Relaxed point defects in La3BiO4Se3 (Amm2)

Each is one defect in a periodic cell, named by the atoms that it adds and removes. Nearby atoms may have rearranged, and its site needn't be the most stable one. Unless it was free, the lattice is the bulk crystal's, which may come from another functional.

Se in place of one La atom (Bi5La14O20Se16, charge +1), loosely relaxed in r2SCAN:
55
Lattice="-8.4951 -2.0346 6.6335 -8.4951 -2.0346 -6.6335 8.4951 -8.1382 0" pbc="T T T"
La -8.494 -2.036 -6.614
Se -2.847 -8.063 -4.777
Se -5.513 -3.938 -4.534
Se -0.072 -8.107 -4.17
Se -8.497 -4.119 -4.136
La -6.483 -10.205 -2.507
La -1.944 -10.178 -2.5
La -6.49 -6.189 -2.483
La -10.496 -6.097 -2.5
La -2.017 -6.118 -2.473
La 1.989 -6.143 -2.496
Se -6.008 -2.551 -2.493
La -1.97 -1.986 -2.458
O -4.422 -2.225 -1.893
O -4.23 -10.21 -1.518
O -4.27 -6.085 -1.465
O -6.361 -3.901 -1.398
O -6.365 -8.174 -1.261
O -8.49 -10.183 -1.167
O 6.386 -8.152 -1.228
O -10.604 -8.119 -1.203
O -2.167 -8.136 -1.235
O -8.437 -6.082 -1.157
O -0.012 -6.102 -1.19
O -14.867 -4.077 -1.217
O -10.629 -4.1 -1.219
O 2.14 -4.061 -1.227
O 2.149 -7.985 -1.082
O -2.102 -4.067 -1.134
O 0.028 -2.044 -1.149
O -0.17 -10.188 -1.032
Bi -4.221 -8.254 -0.276
Bi -12.732 -4.029 -0.312
Bi 4.107 -7.91 -0.165
Bi -4.054 -4.287 -0.115
La -8.457 -8.151 -0.005
La 0.047 -8.183 -0.032
La 0.065 -4.094 -0.002
La -8.565 -4.012 0.005
Se -5.704 -6.131 1.813
Se 3.047 -6.07 1.829
Se -2.968 -2.061 1.81
Se -5.47 -2.006 1.816
Se -5.557 -10.245 1.91
Se -3.057 -10.161 1.876
Se -3.157 -6.098 1.867
Se -11.56 -6.023 1.999
Se -8.583 -6.101 2.487
Se -0.074 -6.132 2.503
Se -8.5 -2.036 2.529
La -6.47 -4.061 4.133
La -1.997 -8.171 4.164
O -4.247 -4.065 5.119
O -4.233 -8.062 5.155
Bi -4.205 -6.088 6.303

Se in place of one La atom (Bi5La14O20Se16, charge -1), loosely relaxed in r2SCAN:
55
Lattice="-8.4951 -2.0346 6.6335 -8.4951 -2.0346 -6.6335 8.4951 -8.1382 0" pbc="T T T"
Se -8.508 -2.627 -6.114
Se -3.071 -8.133 -4.751
Se -5.32 -4.077 -4.733
Se -8.515 -4.043 -4.181
Se -0.019 -8.149 -4.119
La -6.506 -10.188 -2.476
La -2.035 -10.15 -2.53
La -10.571 -6.159 -2.473
La -6.423 -6.143 -2.476
La -2.005 -6.114 -2.494
La 2.027 -6.089 -2.514
La -6.455 -2.032 -2.539
La -2.058 -1.992 -2.444
O -4.19 -10.096 -1.477
O 6.031 -8.136 -1.475
O -4.216 -6.106 -1.527
O -14.513 -4.059 -1.492
O -4.288 -2.126 -1.516
O -8.487 -10.048 -1.325
O 2.124 -8.145 -1.283
O -10.597 -4.074 -1.298
O -6.419 -4.097 -1.272
O -10.62 -8.149 -1.181
O -6.34 -8.126 -1.201
O -2.079 -8.139 -1.215
O -8.498 -6.118 -1.22
O 0.015 -6.123 -1.163
O -2.085 -4.06 -1.179
O 2.058 -4.047 -1.179
O -8.489 -2.067 -1.214
O -0.012 -1.874 -0.884
Bi -4.215 -8.156 -0.277
Bi 4.236 -8.104 -0.29
Bi -4.252 -4.065 -0.3
Bi -12.721 -4.009 -0.295
La -8.487 -8.242 -0.03
La 0.033 -8.181 -0.041
La -8.491 -4.103 -0.038
La 0.002 -4.147 0.004
Se -5.465 -10.151 1.827
Se -2.961 -10.155 1.823
Se -5.745 -2.073 1.79
Se -11.341 -6.091 1.913
Se -5.486 -6.082 1.906
Se -2.995 -6.103 1.877
Se 2.927 -6.108 1.875
Se -3.251 -2.082 1.878
Se -0.025 -6.063 2.447
Se -8.554 -2.063 2.472
Se -8.467 -6.061 2.571
La -1.997 -8.155 4.168
La -6.435 -4.026 4.197
O -4.224 -4.178 5.138
O -4.312 -8.065 5.152
Bi -4.26 -6.119 6.364

Se in place of one La atom (Bi5La14O20Se16, charge -3), loosely relaxed in r2SCAN:
55
Lattice="-8.4951 -2.0346 6.6335 -8.4951 -2.0346 -6.6335 8.4951 -8.1382 0" pbc="T T T"
Se -8.442 -2.878 -5.495
Se -3.012 -8.112 -4.733
Se -5.338 -4.079 -4.741
Se -0.006 -7.885 -3.965
Se -8.522 -4.304 -3.665
La -2.015 -10.146 -2.561
La -6.523 -2.023 -2.593
La -2.023 -2.01 -2.556
La -6.51 -10.193 -2.472
La -10.599 -6.2 -2.453
La 2 -6.028 -2.487
La -6.398 -6.173 -2.447
La -1.991 -6.054 -2.445
O -4.181 -10.071 -1.524
O 6.044 -8.159 -1.501
O -4.216 -6.101 -1.5
O -14.538 -4.068 -1.506
O -4.354 -2.089 -1.529
O -8.489 -10.059 -1.341
O 2.116 -8.116 -1.292
O -10.661 -4.074 -1.259
O -0.006 -10.148 -1.223
O -10.628 -8.181 -1.177
O -6.342 -8.153 -1.172
O -2.076 -8.115 -1.216
O -8.509 -6.142 -1.215
O -6.386 -4.09 -1.236
O -2.168 -4.008 -1.19
O 2.122 -4.021 -1.166
O 0.006 -5.983 -1.114
Bi -4.2 -8.182 -0.289
Bi 4.236 -8.154 -0.345
Bi -12.759 -4.093 -0.308
Bi -4.275 -4.017 -0.305
La 0.033 -8.08 -0.073
La -8.512 -4.085 -0.104
La -8.499 -8.26 -0.022
La -0.017 -3.846 -0.014
Se -2.984 -10.141 1.792
Se -5.733 -2.044 1.789
Se -5.486 -10.125 1.858
Se -11.339 -6.135 1.878
Se -5.433 -6.091 1.891
Se -2.933 -6.104 1.877
Se 2.987 -6.118 1.899
Se -3.223 -2.059 1.881
Se -8.45 -6.085 2.344
Se -0.048 -10.143 2.361
Se 0.021 -6.095 2.436
La -6.492 -4.043 4.109
La -1.984 -8.173 4.166
O -8.514 -4.282 5.048
O -4.299 -8.072 5.148
O -4.224 -4.146 5.195
Bi -4.279 -6.142 6.378

Se in place of one La atom (Bi5La14O20Se16, charge -2, atomic moments summing to 0.7 μB), loosely relaxed in r2SCAN:
55
Lattice="-8.4951 -2.0346 6.6335 -8.4951 -2.0346 -6.6335 8.4951 -8.1382 0" pbc="T T T"
Se -3.046 -8.134 -4.733
Se -5.391 -4.087 -4.72
Se -0.008 -8.133 -4.062
Se -8.519 -4.22 -3.902
La -6.494 -10.175 -2.509
La -2.007 -10.173 -2.531
La -1.996 -6.093 -2.465
La 2.002 -6.064 -2.475
La -6.494 -2.059 -2.534
La -2.086 -1.997 -2.507
La -10.522 -6.16 -2.446
La -6.465 -6.134 -2.45
O 5.946 -8.134 -1.571
O -14.448 -4.05 -1.589
O -4.174 -10.086 -1.482
O -4.215 -6.092 -1.523
O -4.313 -2.141 -1.521
O -8.481 -10.018 -1.389
O 2.118 -8.139 -1.269
O -10.621 -8.173 -1.157
O -6.328 -8.146 -1.191
O -2.071 -8.129 -1.214
O -10.628 -4.082 -1.24
O -6.405 -4.104 -1.204
O -2.085 -4.028 -1.18
O 2.053 -4.016 -1.162
O -8.495 -2.056 -1.179
O -0.014 -1.897 -1.152
O -8.498 -6.178 -1.095
O 0.009 -6.07 -1.112
Bi -4.215 -8.157 -0.288
Bi 4.218 -8.105 -0.308
Bi -4.26 -4.052 -0.292
Bi -12.729 -4.018 -0.302
La -8.478 -8.283 -0.001
La 0.018 -8.154 -0.031
La -8.501 -4.109 -0.025
La -0.007 -4.038 0.031
Se 0 -0.615 0.256
Se -2.96 -10.143 1.793
Se -5.671 -2.064 1.768
Se -5.467 -10.142 1.86
Se -11.417 -6.109 1.918
Se -5.467 -6.092 1.917
Se -2.975 -6.095 1.9
Se 2.951 -6.092 1.892
Se -3.181 -2.073 1.884
Se -0.014 -6.086 2.434
Se -8.537 -2.056 2.445
Se -8.479 -6.076 2.556
La -6.414 -4.03 4.143
La -1.998 -8.147 4.153
O -4.213 -4.18 5.148
O -4.327 -8.043 5.163
Bi -4.255 -6.106 6.37

Se in place of one Bi atom (Bi4La15O20Se16, charge +1), loosely relaxed in r2SCAN:
55
Lattice="-8.4951 -2.0346 6.6335 -8.4951 -2.0346 -6.6335 8.4951 -8.1382 0" pbc="T T T"
Se -6.254 -4.105 -4.888
Se -2.936 -8.122 -4.77
Se -9.249 -4.061 -4.452
Se -3.845 -4.143 -4.442
Se -0.029 -8.176 -4.201
La -6.283 -10.119 -2.494
La -6.252 -6.107 -2.479
La 2.2 -6.095 -2.516
La -2.011 -2.06 -2.455
La -6.256 -2.046 -2.495
La -10.394 -6.093 -2.401
La -1.954 -6.1 -2.404
La -2.007 -10.23 -2.337
O -4.175 -9.868 -1.531
O -4.102 -6.155 -1.401
O -4.141 -2.034 -1.368
O 2.291 -8.123 -1.339
O -14.717 -4.143 -1.302
O -6.198 -4.076 -1.302
O -8.32 -2.051 -1.297
O -8.353 -10.198 -1.244
O -6.271 -8.097 -1.221
O -8.317 -6.103 -1.237
O 0.157 -6.101 -1.229
O 6.472 -8.151 -1.118
O -10.534 -8.084 -1.081
O -1.958 -8.13 -1.117
O -10.384 -4.124 -1.134
O -2.033 -4.071 -1.125
Se -12.787 -4.256 -1.047
Bi 4.378 -8.159 -0.222
Bi -4.113 -8.113 -0.223
Bi -4.139 -4.053 -0.197
La 0.23 -8.156 -0.058
La -16.809 -4.076 -0.05
La 0.176 -4.082 -0.066
La -8.294 -8.118 -0.028
La -8.289 -4.069 -0.032
Se -6.218 -10.216 1.635
Se -6.286 -2.017 1.683
Se -5.472 -6.093 1.842
Se 3.043 -6.092 1.893
Se -2.979 -6.051 1.973
Se -3.255 -2.026 2.011
Se -0.882 -10.146 2.146
Se -3.352 -10.118 2.265
Se -8.704 -6.107 2.422
Se 0.089 -6.087 2.431
La -6.422 -4.147 4.03
La -1.972 -8.102 4.238
O -4.146 -8.091 5.231
O -4.215 -4.061 5.202
O -6.259 -6.102 5.331
O -8.379 -4.051 5.322
Bi -4.142 -6.146 6.474

Se in place of one Bi atom (Bi4La15O20Se16, charge +3), loosely relaxed in r2SCAN:
55
Lattice="-8.4951 -2.0346 6.6335 -8.4951 -2.0346 -6.6335 8.4951 -8.1382 0" pbc="T T T"
Se -3.03 -8.136 -4.797
Se -7.669 -4.096 -4.501
Se -5.191 -4.113 -4.454
Se 0.144 -8.134 -4.219
La -2.069 -10.226 -2.5
La -6.618 -10.109 -2.459
La -2.156 -6.127 -2.519
La -10.576 -6.044 -2.475
La -6.479 -2 -2.483
La -2.233 -2.024 -2.539
La -6.468 -6.117 -2.412
La 1.968 -6.145 -2.437
O -4.366 -10.78 -1.584
O -12.861 -5.475 -1.557
O -4.307 -6.099 -1.359
O 4.129 -6.11 -1.362
O -10.414 -4.065 -1.431
O -4.331 -2.026 -1.397
O -0.048 -10.141 -1.265
O -2.286 -8.169 -1.28
O 6.193 -8.126 -1.313
O -2.26 -4.07 -1.346
O -0.135 -1.974 -1.317
O -6.384 -8.22 -1.151
O -8.53 -6.157 -1.236
O -0.124 -6.101 -1.229
O -6.406 -4.05 -1.166
O 2.054 -4.033 -1.205
O 2.06 -8.132 -1.141
O -14.886 -4.051 -0.913
Se -13.143 -4.045 -0.592
Bi 4.138 -8.221 -0.191
Bi -4.335 -3.998 -0.228
La -0.15 -8.138 -0.065
Bi -4.3 -7.931 -0.094
Bi 4.161 -4.3 -0.107
La -8.587 -4.069 -0.07
La -0.211 -4.046 -0.073
La -8.665 -8.156 -0.043
La 8.163 -8.154 0.033
Se -10.782 -6.088 1.632
Se -2.275 -2.034 1.639
Se -2.432 -10.152 1.689
Se -5.567 -6.102 1.869
Se -3.005 -6.082 1.897
Se 2.923 -6.122 1.908
Se -5.523 -2.045 2.024
Se -4.851 -10.148 2.111
Se -7.985 -2.027 2.322
Se -8.491 -6.116 2.423
Se -0.098 -6.11 2.424
La -2.229 -8.13 4.124
La -6.584 -4.113 4.199
O -0.154 -8.173 5.39
O -2.322 -6.081 5.389

Se in place of one Bi atom (Bi4La15O20Se16, charge -1), loosely relaxed in r2SCAN:
55
Lattice="-8.4951 -2.0346 6.6335 -8.4951 -2.0346 -6.6335 8.4951 -8.1382 0" pbc="T T T"
Se -5.471 -4.09 -4.758
Se -3.024 -8.174 -4.744
Se -0.036 -8.148 -4.115
Se -8.492 -4.082 -4.136
La -2.033 -10.19 -2.469
La -6.477 -10.14 -2.499
La -10.497 -6.101 -2.47
La -6.451 -6.093 -2.469
La -2.038 -6.109 -2.469
La 2.042 -6.109 -2.476
La -6.472 -2.037 -2.507
La -2.027 -2.034 -2.508
O -4.27 -10.057 -1.508
O -4.244 -6.084 -1.495
O -4.244 -2.034 -1.536
O 6.405 -8.15 -1.194
O -10.606 -8.135 -1.185
O -6.396 -8.136 -1.201
O -2.11 -8.148 -1.182
O 2.11 -8.149 -1.217
O -14.823 -4.085 -1.226
O -10.549 -4.08 -1.239
O -6.39 -4.06 -1.209
O -2.101 -4.059 -1.213
O 2.116 -4.062 -1.203
O -8.494 -2.036 -1.165
O 0.019 -2.026 -1.172
O -8.475 -10.192 -1.148
O -8.487 -6.11 -1.145
O 0.005 -6.108 -1.146
Se -12.812 -4.108 -1.135
Bi 4.254 -8.145 -0.292
Bi -4.249 -4.067 -0.293
Bi -4.245 -8.198 -0.222
La -8.487 -8.143 0.011
La 0.002 -8.148 -0.001
La -16.951 -4.08 0.013
La -8.537 -4.068 0.006
La 0.009 -4.067 -0.006
Se -5.491 -2.031 1.839
Se -2.991 -2.038 1.837
Se -5.51 -10.159 1.872
Se -3.039 -10.153 1.884
Se -11.497 -6.127 1.873
Se -5.488 -6.075 1.883
Se -2.992 -6.068 1.894
Se 2.969 -6.124 1.867
Se 0.001 -10.169 2.522
Se -8.48 -6.117 2.524
Se -0.012 -6.108 2.52
La -6.488 -4.103 4.112
La -2.043 -8.147 4.171
O -4.245 -8.161 5.145
O -4.265 -4.127 5.158
Bi -4.247 -6.055 6.437

Se in place of one Bi atom (Bi4La15O20Se16, charge -3), relaxed in r2SCAN:
55
Lattice="-8.4951 -2.0346 6.6335 -8.4951 -2.0346 -6.6335 8.4951 -8.1382 0" pbc="T T T"
La -8.479 -2.058 -6.602
Se -3.011 -8.222 -4.78
Se -5.476 -4.114 -4.732
Se -0.027 -8.155 -4.078
Se -8.507 -4.082 -4.102
La -6.541 -6.103 -2.472
La -2.006 -6.119 -2.487
La 2.011 -6.09 -2.486
La -6.499 -2.034 -2.521
La -1.995 -2.041 -2.525
La -6.314 -10.164 -2.366
La -2.148 -10.159 -2.373
La -10.67 -6.09 -2.352
O -4.23 -9.255 -2.012
O -4.246 -2.035 -1.552
O -4.257 -6.059 -1.526
O 6.403 -8.152 -1.216
O 2.126 -8.137 -1.236
O 0.003 -6.105 -1.161
O -6.401 -4.061 -1.219
O -2.122 -4.071 -1.236
O -10.538 -4.041 -1.189
O -8.448 -10.206 -1.113
O 0.013 -10.156 -1.131
O -10.512 -8.234 -1.105
O -6.471 -8.055 -1.12
O -2.011 -8.052 -1.09
O -8.535 -6.088 -1.113
O 2.015 -4.152 -1.099
O -14.927 -4.105 -1.148
O -0.009 -2.05 -1.13
Se -12.863 -4.075 -1.025
Bi 4.261 -8.165 -0.303
Bi -4.24 -7.997 -0.302
Bi -4.264 -4.045 -0.304
La 0.038 -8.132 0.029
La -8.547 -4.054 0.017
La -0.032 -4.078 0.026
La -8.489 -8.144 0.054
Se -5.482 -10.128 1.892
Se -3.016 -10.129 1.896
Se -11.508 -6.156 1.883
Se 2.977 -6.182 1.858
Se -5.476 -6.022 1.854
Se -2.971 -6.028 1.862
Se -5.503 -2.039 1.854
Se -2.995 -2.031 1.853
Se -8.476 -2.034 2.541
Se -8.462 -6.099 2.555
Se 0.003 -6.11 2.552
La -1.95 -8.139 4.159
La -6.337 -4.112 4.249
O -4.246 -4.999 4.616
O -4.231 -8.184 5.11
Bi -4.232 -6.248 6.332

Se in place of one Bi atom (Bi4La15O20Se16, charge +2, atomic moments summing to 0.8 μB), loosely relaxed in r2SCAN:
55
Lattice="-8.4951 -2.0346 6.6335 -8.4951 -2.0346 -6.6335 8.4951 -8.1382 0" pbc="T T T"
Se -2.978 -8.091 -4.758
Se -6.407 -4.086 -4.846
Se -9.469 -4.062 -4.556
Se -3.977 -4.086 -4.443
Se -0.049 -8.171 -4.253
La -6.248 -10.1 -2.496
La -6.213 -6.095 -2.481
La 2.221 -6.099 -2.519
La -2.001 -2.055 -2.452
La -6.212 -2.046 -2.484
La -1.981 -10.199 -2.386
La -10.369 -6.114 -2.436
La -1.931 -6.079 -2.429
O -4.14 -9.957 -1.519
O -4.074 -6.142 -1.388
O -12.647 -5.951 -1.398
O -8.31 -10.217 -1.265
O 2.309 -8.125 -1.326
O -8.313 -6.088 -1.261
O -14.538 -4.131 -1.28
O -6.183 -4.076 -1.266
O -8.32 -2.066 -1.322
O -4.115 -2.033 -1.337
O -6.229 -8.1 -1.239
O -1.953 -8.121 -1.154
O 0.172 -6.094 -1.246
O -10.488 -4.123 -1.154
O 6.492 -8.154 -1.112
O -10.512 -8.101 -1.095
O -2.009 -4.065 -1.142
Se -12.723 -4.259 -0.822
Bi 4.394 -8.167 -0.215
Bi -4.073 -8.134 -0.23
Bi -4.114 -4.084 -0.196
La 0.228 -8.154 -0.076
La -16.789 -4.082 -0.052
La 0.197 -4.068 -0.07
La -8.268 -8.119 -0.045
La -8.304 -4.064 -0.046
Se -6.211 -10.21 1.655
Se -5.449 -6.117 1.833
Se -6.398 -2.025 1.75
Se 2.942 -6.077 1.856
Se -2.952 -6.08 1.97
Se -0.92 -10.159 2.099
Se -3.563 -2.028 2.119
Se -3.401 -10.135 2.26
Se -8.683 -6.1 2.399
Se 0.095 -6.089 2.418
La -6.377 -4.173 4.029
La -1.948 -8.125 4.225
O -4.121 -8.112 5.252
O -6.208 -6.092 5.329
O -8.334 -4.027 5.285
Bi -4.092 -6.23 6.509

Se in place of one Bi atom (Bi4La15O20Se16, charge -2, atomic moments summing to 0.7 μB), loosely relaxed in r2SCAN:
55
Lattice="-8.4951 -2.0346 6.6335 -8.4951 -2.0346 -6.6335 8.4951 -8.1382 0" pbc="T T T"
La -8.473 -2.06 -6.602
Se -2.999 -8.158 -4.784
Se -5.493 -4.082 -4.752
Se 0.012 -8.154 -4.09
Se -8.51 -4.07 -4.103
La -6.55 -6.106 -2.458
La -1.999 -6.11 -2.478
La 2.006 -6.099 -2.474
La -6.505 -2.044 -2.481
La -1.99 -2.04 -2.483
La -6.319 -10.156 -2.367
La -2.136 -10.151 -2.383
La -10.663 -6.088 -2.359
O -4.224 -9.267 -2.028
O -4.256 -6.055 -1.531
O -4.246 -2.038 -1.526
O 2.13 -8.138 -1.227
O 6.404 -8.15 -1.199
O 0.006 -6.107 -1.161
O -6.404 -4.067 -1.2
O -2.123 -4.074 -1.218
O -10.567 -4.032 -1.181
O -8.444 -10.205 -1.106
O 0.008 -10.153 -1.124
O -10.518 -8.224 -1.109
O -6.467 -8.057 -1.116
O -2.01 -8.046 -1.101
O -8.542 -6.086 -1.109
O 2.015 -4.159 -1.111
O -14.911 -4.111 -1.147
O -0.004 -2.055 -1.12
Se -12.861 -4.067 -0.975
Bi 4.263 -8.159 -0.301
Bi -4.232 -7.993 -0.337
Bi -4.266 -4.055 -0.299
La 0.034 -8.13 0.034
La -8.558 -4.052 0.017
La -0.027 -4.083 0.036
La -8.493 -8.141 0.053
Se -5.426 -10.273 1.812
Se -11.559 -6.048 1.834
Se -5.507 -2.042 1.843
Se -3.004 -2.024 1.846
Se -3.001 -10.138 1.892
Se 2.999 -6.155 1.863
Se -5.472 -6.097 1.86
Se -2.981 -6.054 1.871
Se -8.488 -6.103 2.545
Se -8.488 -2.043 2.54
Se 0.011 -6.116 2.552
La -1.942 -8.134 4.18
La -6.357 -4.122 4.234
O -4.254 -4.971 4.607
O -4.234 -8.186 5.106
Bi -4.239 -6.245 6.301

Se in place of one O atom (Bi5La15O19Se16, charge +2), loosely relaxed in r2SCAN:
55
Lattice="-8.4951 -2.0346 6.6335 -8.4951 -2.0346 -6.6335 8.4951 -8.1382 0" pbc="T T T"
Se -6.439 -3.487 -6.228
Se -2.999 -8.108 -4.78
Se -4.903 -3.922 -4.494
Se 0.001 -8.12 -4.115
Se -8.589 -4.112 -3.946
La -6.515 -10.081 -2.556
La -2.05 -10.158 -2.497
La -10.507 -6.128 -2.513
La -6.51 -6.077 -2.506
La -2.053 -6.108 -2.463
La 1.976 -6.141 -2.51
La -6.531 -2.013 -2.515
La -2.069 -1.997 -2.506
O -4.353 -10.281 -1.514
O -4.277 -6.074 -1.513
O -4.311 -2.001 -1.478
O -6.389 -8.141 -1.274
O 6.193 -8.11 -1.29
O 2.033 -4.121 -1.347
O -2.144 -4.026 -1.288
O -0.033 -10.145 -1.168
O -10.577 -8.214 -1.232
O -2.181 -8.141 -1.239
O 2.06 -8.135 -1.218
O -0.062 -6.085 -1.168
O -10.59 -4.05 -1.206
O -6.365 -4.045 -1.24
O -0.089 -1.905 -1.207
O -8.45 -10.328 -1.129
O -8.474 -6.132 -1.148
Bi 4.103 -8.156 -0.279
Bi -4.306 -8.012 -0.293
Bi -4.277 -4.006 -0.298
Bi -12.469 -3.806 -0.108
La -8.51 -8.191 -0.035
La -0.081 -8.12 -0.008
La -8.457 -4.06 -0.043
La -0.022 -4.005 -0.049
La 7.928 -8.127 0.223
Se -10.724 -6.071 1.737
Se -5.522 -10.118 1.841
Se -2.999 -10.138 1.813
Se -5.388 -6.143 1.795
Se -2.882 -6.117 1.818
Se 3.008 -6.059 1.853
Se -5.48 -1.997 1.901
Se -2.978 -2.012 1.87
Se -8.318 -6.134 2.407
Se 0.024 -6.113 2.496
Se -8.471 -2.05 2.515
La -2.019 -8.141 4.107
La -6.422 -4.177 4.069
O -4.23 -4.345 4.834
O -4.282 -8.076 5.052
Bi -4.246 -6.14 6.177

Se in place of one O atom (Bi5La15O19Se16, charge -2), loosely relaxed in r2SCAN:
55
Lattice="-8.4951 -2.0346 6.6335 -8.4951 -2.0346 -6.6335 8.4951 -8.1382 0" pbc="T T T"
Se -5.43 -4.079 -4.741
Se -3.361 -8.132 -4.568
Se -0.536 -8.162 -4.08
Se -8.384 -4.164 -4.117
La -6.95 -1.979 -2.619
La -6.445 -10.132 -2.465
La -2.199 -10.197 -2.432
La 1.956 -6.168 -2.442
La -10.549 -6.13 -2.414
La -6.495 -6.065 -2.405
La -2.102 -6.031 -2.395
Se -4.238 -1.948 -2.054
O -4.305 -5.877 -1.522
O -4.302 -10.136 -1.379
O -8.446 -10.182 -1.191
O 1.949 -8.162 -1.193
O -6.403 -8.099 -1.244
O 6.561 -8.136 -1.186
O 2.141 -4.171 -1.216
O -14.758 -4.056 -1.165
O -10.665 -4.091 -1.23
O -1.939 -3.999 -1.187
O -0.192 -10.158 -1.136
O -10.589 -8.259 -1.131
O -2.244 -8.083 -1.148
O -8.541 -6.118 -1.094
O -0.036 -6.139 -1.115
O -6.537 -3.996 -1.12
O 0.224 -2.032 -1.06
Bi -4.356 -4.091 -0.256
Bi 4.219 -8.031 -0.223
Bi -4.222 -8.288 -0.021
La -8.429 -8.182 0.026
La -8.649 -4.062 0.047
La -8.368 -12.165 0.053
La -0.149 -8.152 0.083
La 0.056 -4.108 0.052
Bi -12.82 -3.785 0.058
Se -6.081 -10.203 1.522
Se -2.522 -10.047 1.521
Se 2.634 -6.099 1.787
Se -2.723 -2.006 1.8
Se -11.409 -6.108 1.869
Se -5.578 -6.098 1.862
Se -3.073 -6.104 1.931
Se -5.192 -1.989 1.991
Se -8.463 -6.199 2.525
Se -0.223 -6.138 2.567
Se -8.055 -2.091 2.574
La -10.012 -4.052 4.068
La -1.982 -8.21 4.17
La -6.27 -4.08 4.227
O -4.257 -8.226 5.101
O -4.181 -4.318 5.124
Bi -4.214 -6.136 6.389

Se in place of one O atom (Bi5La15O19Se16, charge -4), loosely relaxed in r2SCAN:
55
Lattice="-8.4951 -2.0346 6.6335 -8.4951 -2.0346 -6.6335 8.4951 -8.1382 0" pbc="T T T"
Se -2.497 -8.399 -5.163
Se -5.932 -4.335 -5.093
Se 0.254 -7.921 -4.108
Se -8.866 -4.019 -4.001
La -2.216 -10.151 -2.463
La -6.482 -10.127 -2.475
La -10.601 -6.153 -2.456
La -6.592 -6.003 -2.462
La -1.931 -6.019 -2.505
La -6.964 -2.028 -2.535
La 2.101 -6.178 -2.399
Se -4.248 -2.131 -2.095
O -4.327 -9.817 -1.686
O -4.253 -6.028 -1.63
O -2.136 -8.007 -1.315
O -10.649 -8.188 -1.222
O 1.837 -8.234 -1.237
O -6.415 -8.002 -1.18
O -10.779 -4.06 -1.187
O -6.618 -4.071 -1.19
O -1.974 -4.084 -1.185
O 2.246 -4.107 -1.204
O -14.867 -4.014 -1.25
O -0.266 -10.156 -1.054
O -8.43 -10.135 -1.12
O -8.585 -6.074 -1.144
O -0.014 -6.054 -1.141
O 0.198 -2.085 -1.062
Bi -4.305 -8.067 -0.328
Bi -4.165 -4.142 -0.317
La -8.628 -8.111 0.011
Bi 4.271 -7.883 -0.026
Bi 4.195 -4.128 -0.033
La -8.418 -12.172 0.051
La -0.06 -8.063 0.053
Bi -12.685 -4.441 0.066
La -8.684 -4.088 0.059
La 0.201 -4.089 0.12
Se 2.529 -6.246 1.344
Se -10.931 -6.057 1.493
Se -2.918 -10.179 1.769
Se -2.831 -6.121 1.818
Se -5.656 -2.064 1.812
Se -5.44 -10.132 1.884
Se -3.189 -2.125 1.917
Se -5.309 -6.128 1.975
Se 0.042 -10.1 2.506
Se -8.073 -6.099 2.618
Se -0.088 -6.024 2.816
La -10.029 -4.076 4.042
La -1.985 -8.199 4.196
La -6.329 -4.035 4.21
O -4.178 -8.299 5.074
O -4.239 -4.114 5.231
O -1.803 -10.259 5.342

Se in place of one O atom (Bi5La15O19Se16, charge -1, atomic moments summing to 0.7 μB), loosely relaxed in r2SCAN:
55
Lattice="-8.4951 -2.0346 6.6335 -8.4951 -2.0346 -6.6335 8.4951 -8.1382 0" pbc="T T T"
Se -5.454 -4.077 -4.739
Se -3.265 -8.109 -4.622
Se -0.387 -8.146 -4.115
Se -8.461 -4.138 -4.117
La -6.944 -1.995 -2.591
La -6.451 -10.135 -2.471
La -2.186 -10.179 -2.449
La 1.982 -6.171 -2.441
La -10.553 -6.137 -2.437
La -6.507 -6.057 -2.422
La -2.082 -6.022 -2.403
Se -4.246 -1.979 -2.005
O -4.302 -5.942 -1.495
O -4.293 -10.14 -1.394
O -8.431 -10.176 -1.164
O 1.944 -8.157 -1.176
O -6.38 -8.095 -1.225
O -2.23 -8.088 -1.171
O 6.563 -8.139 -1.16
O 2.155 -4.15 -1.22
O -14.769 -4.056 -1.201
O -10.697 -4.086 -1.22
O -1.94 -4.014 -1.185
O -0.211 -10.163 -1.112
O -10.595 -8.229 -1.149
O -8.55 -6.114 -1.111
O -0.026 -6.126 -1.127
O -6.541 -4.023 -1.117
O 0.223 -2.035 -1.078
Bi 4.237 -8.032 -0.214
Bi -4.36 -4.121 -0.232
Bi -4.253 -8.213 -0.12
Bi -12.773 -3.908 -0.069
La -8.444 -8.165 0.021
La -8.641 -4.075 0.045
La 0.064 -4.102 0.046
La -16.861 -4.043 0.043
La -0.13 -8.129 0.066
Se -5.93 -10.173 1.652
Se -2.692 -10.125 1.666
Se 2.725 -6.08 1.839
Se -2.836 -2.021 1.832
Se -11.437 -6.106 1.873
Se -5.533 -6.121 1.878
Se -3.034 -6.126 1.926
Se -5.316 -2.003 1.928
Se -8.448 -6.179 2.502
Se -8.202 -2.046 2.527
Se -0.146 -6.133 2.568
La -10.04 -4.065 4.071
La -1.983 -8.206 4.191
La -6.293 -4.088 4.201
O -4.246 -8.219 5.121
O -4.198 -4.234 5.157
Bi -4.219 -6.118 6.393
